Relaxed structures: Im-3m W(110) on P21/c Ca3WO6(010)

6 cells of W(110) on 1 of Ca3WO6(010), with [1-1-1] along [100]; the film is strained by +3.0% and +0.8% in the plane and −1.3% along its normal. The learned potential PET-MAD placed the film on the substrate, for up to three pairs of terminations. DFT then relaxed up to 6 Å on each side of the interface, with the rest of the substrate held and the rest of the film rigid, and the same atoms of each slab alone.

The interface (Ca21O42W43), relaxed in r2SCAN+rVV10:
106
Lattice="5.5181 0 0 -0.049 7.967 0 0 0 46.08" pbc="T T F"
O 0.606 3.938 7.064
O 1.23 0.203 7.151
O 3.312 1.771 7.601
Ca 2.671 3.963 7.74
Ca 0.148 5.954 7.787
Ca -0.004 2.08 8.052
W 2.682 0.155 8.25
O 2.414 6.21 8.229
O 4.418 7.691 8.776
O 4.513 4.571 9.34
O 1.937 0.573 9.831
O 1.608 3.686 9.857
O 4.903 2.21 10.481
Ca 2.814 5.79 10.576
W -0.005 3.988 10.828
Ca 5.451 0.039 10.871
O 0.58 5.817 11.146
Ca 2.705 2.197 11.296
O 3.951 4.345 11.936
O 3.631 7.401 12.175
O 0.896 3.417 12.477
O 1.186 0.404 12.763
Ca 5.389 6.024 13.431
O 3.387 1.795 13.468
W 2.759 0 13.779
Ca 2.735 3.983 13.779
Ca 0.08 1.944 14.127
O 2.082 6.172 14.09
O 4.283 7.563 14.795
O 4.573 4.55 15.081
O 1.838 0.566 15.383
O 1.548 3.579 15.669
Ca 2.815 5.927 16.337
O 4.866 2.189 16.373
Ca 0 0 16.685
W -0.025 3.983 16.685
Ca 2.654 2.04 17.032
O 0.604 5.778 16.996
O 3.921 4.388 17.7
O 3.631 7.401 17.986
O 0.896 3.417 18.288
O 1.186 0.404 18.574
Ca 5.389 6.024 19.243
O 3.387 1.795 19.279
W 2.759 0 19.59
Ca 2.735 3.983 19.59
Ca 0.08 1.944 19.938
O 2.082 6.172 19.901
O 4.283 7.563 20.606
O 4.573 4.55 20.892
O 1.836 0.539 21.209
O 1.521 3.561 21.399
O 4.908 2.157 22.19
Ca 2.844 5.958 22.189
W -0.012 3.987 22.463
Ca 5.455 7.941 22.532
Ca 2.681 2.088 22.723
O 0.632 5.763 22.797
O 3.937 4.316 23.493
O 0.972 3.408 24.014
O 3.715 7.244 23.958
O 1.058 0.244 24.559
O 3.279 1.708 24.864
Ca 5.402 6.044 25.027
Ca 5.388 2.009 25.415
Ca 2.705 3.94 25.391
W 2.665 0.01 25.514
O 2.18 6.08 25.886
O 4.684 4.397 26.534
O 4.598 7.662 26.675
W 3.11 0.66 28.024
W 2.086 5.969 27.989
W 0.413 0.66 28.141
W 4.927 5.978 28.115
W 4.013 3.319 28.172
W 1.365 3.269 28.255
W 4.951 1.946 30.296
W 2.209 1.981 30.318
W 0.376 4.631 30.298
W 3.146 4.65 30.291
W 1.257 7.295 30.261
W 4.013 7.279 30.281
W 0.386 0.642 32.502
W 3.142 0.641 32.507
W 1.288 3.309 32.496
W 4.05 3.309 32.504
W 2.194 5.966 32.502
W 4.956 5.964 32.496
W 2.22 1.976 34.699
W 4.979 1.976 34.699
W 0.365 4.631 34.699
W 3.124 4.631 34.699
W 1.268 7.287 34.699
W 4.027 7.287 34.699
W 0.391 0.646 36.9
W 3.15 0.646 36.9
W 1.294 3.302 36.9
W 4.053 3.302 36.9
W 2.198 5.958 36.9
W 4.957 5.958 36.9
W 2.222 1.97 39.015
W 4.981 1.97 39.015
W 0.366 4.626 39.015
W 3.125 4.626 39.015
W 1.269 7.282 39.015
W 4.028 7.282 39.015

The strained slab of Im-3m W(110) alone (W36), relaxed in r2SCAN+rVV10:
36
Lattice="5.5181 0 0 -0.049 7.967 0 0 0 24" pbc="T T F"
W 0.395 0.65 6.573
W 3.155 0.651 6.573
W 1.299 3.306 6.573
W 4.058 3.306 6.573
W 2.202 5.962 6.573
W 4.961 5.962 6.573
W 2.225 1.979 8.687
W 4.984 1.979 8.687
W 0.369 4.635 8.687
W 3.129 4.635 8.687
W 1.273 7.29 8.687
W 4.032 7.29 8.687
W 0.394 0.652 10.913
W 3.153 0.652 10.913
W 1.297 3.307 10.913
W 4.056 3.307 10.913
W 2.2 5.963 10.913
W 4.959 5.963 10.913
W 2.225 1.98 13.104
W 4.984 1.98 13.104
W 0.369 4.636 13.104
W 3.128 4.636 13.104
W 1.272 7.291 13.104
W 4.031 7.291 13.104
W 0.395 0.651 15.305
W 3.154 0.651 15.305
W 1.299 3.307 15.305
W 4.058 3.307 15.305
W 2.202 5.962 15.305
W 4.961 5.962 15.305
W 2.226 1.975 17.42
W 4.985 1.975 17.42
W 0.37 4.63 17.42
W 3.129 4.63 17.42
W 1.274 7.286 17.42
W 4.033 7.286 17.42

The interface (Ca21O42W43), relaxed in r2SCAN+rVV10:
106
Lattice="5.5181 0 0 -0.049 7.967 0 0 0 46.08" pbc="T T F"
O 3.749 7.2 6.779
O 1.146 0.306 7.299
O 3.401 1.782 7.922
W 2.743 7.961 8.038
Ca -0.034 6.349 8.062
Ca 2.848 3.916 8.368
O 2.144 6.034 8.473
Ca 0.05 1.694 8.759
O 4.71 4.478 9.385
O 4.231 7.63 9.356
O 1.778 0.382 9.869
O 1.512 3.42 10.049
Ca 2.775 6.134 10.693
O 4.821 2.172 10.889
W 5.488 3.963 11.123
Ca 5.458 7.935 11.189
Ca 2.615 1.905 11.426
O 0.619 5.74 11.406
O 3.917 4.434 12.057
O 3.631 7.401 12.422
O 0.896 3.417 12.724
O 1.186 0.404 13.01
O 3.387 1.795 13.715
Ca 5.389 6.024 13.678
W 2.759 0 14.026
Ca 2.735 3.983 14.026
O 2.082 6.172 14.337
Ca 0.08 1.944 14.374
O 4.283 7.563 15.042
O 4.573 4.55 15.328
O 1.838 0.566 15.63
O 1.548 3.579 15.916
O 4.866 2.189 16.621
Ca 2.815 5.927 16.584
Ca 0 0 16.932
W -0.025 3.983 16.932
O 0.604 5.778 17.243
Ca 2.654 2.04 17.279
O 3.921 4.388 17.948
O 3.631 7.401 18.234
O 0.896 3.417 18.535
O 1.186 0.404 18.822
O 3.387 1.795 19.526
Ca 5.389 6.024 19.49
W 2.759 0 19.837
Ca 2.735 3.983 19.837
O 2.082 6.172 20.148
Ca 0.08 1.944 20.185
O 4.283 7.563 20.853
O 4.573 4.55 21.139
O 1.834 0.546 21.441
O 1.524 3.566 21.655
O 4.906 2.161 22.463
Ca 2.836 5.961 22.452
W -0.009 4 22.724
Ca 5.461 7.925 22.735
Ca 2.67 2.067 22.978
O 0.632 5.764 23.059
O 3.954 4.355 23.772
O 3.716 7.309 24.19
O 0.98 3.413 24.262
O 1.134 0.167 24.666
O 3.259 1.788 25.13
Ca 5.442 6.18 25.351
Ca 5.43 1.879 25.554
Ca 2.701 3.937 25.612
W 2.722 0.041 25.74
O 2.262 6.076 26.099
O 4.552 0.04 26.699
O 1.608 1.385 27.071
W 2.192 5.747 28.206
W 3.185 0.447 28.349
W 0.361 0.4 28.436
W 1.327 3.076 28.406
W 4.106 3.177 28.499
W 5.026 5.661 28.534
W 1.315 7.083 30.549
W 4.995 1.737 30.558
W 2.233 1.776 30.59
W 0.411 4.439 30.584
W 3.124 4.416 30.581
W 4.03 7.061 30.569
W 0.408 0.43 32.778
W 3.171 0.432 32.777
W 1.312 3.082 32.792
W 4.075 3.094 32.788
W 2.216 5.744 32.79
W 4.976 5.744 32.774
W 2.239 1.759 34.981
W 4.998 1.759 34.981
W 0.384 4.415 34.981
W 3.143 4.415 34.981
W 1.287 7.07 34.981
W 4.046 7.07 34.981
W 0.41 0.43 37.182
W 3.169 0.43 37.182
W 1.313 3.085 37.182
W 4.072 3.085 37.182
W 2.217 5.741 37.182
W 4.976 5.741 37.182
W 2.241 1.754 39.297
W 5 1.754 39.297
W 0.385 4.409 39.297
W 3.144 4.409 39.297
W 1.288 7.065 39.297
W 4.047 7.065 39.297
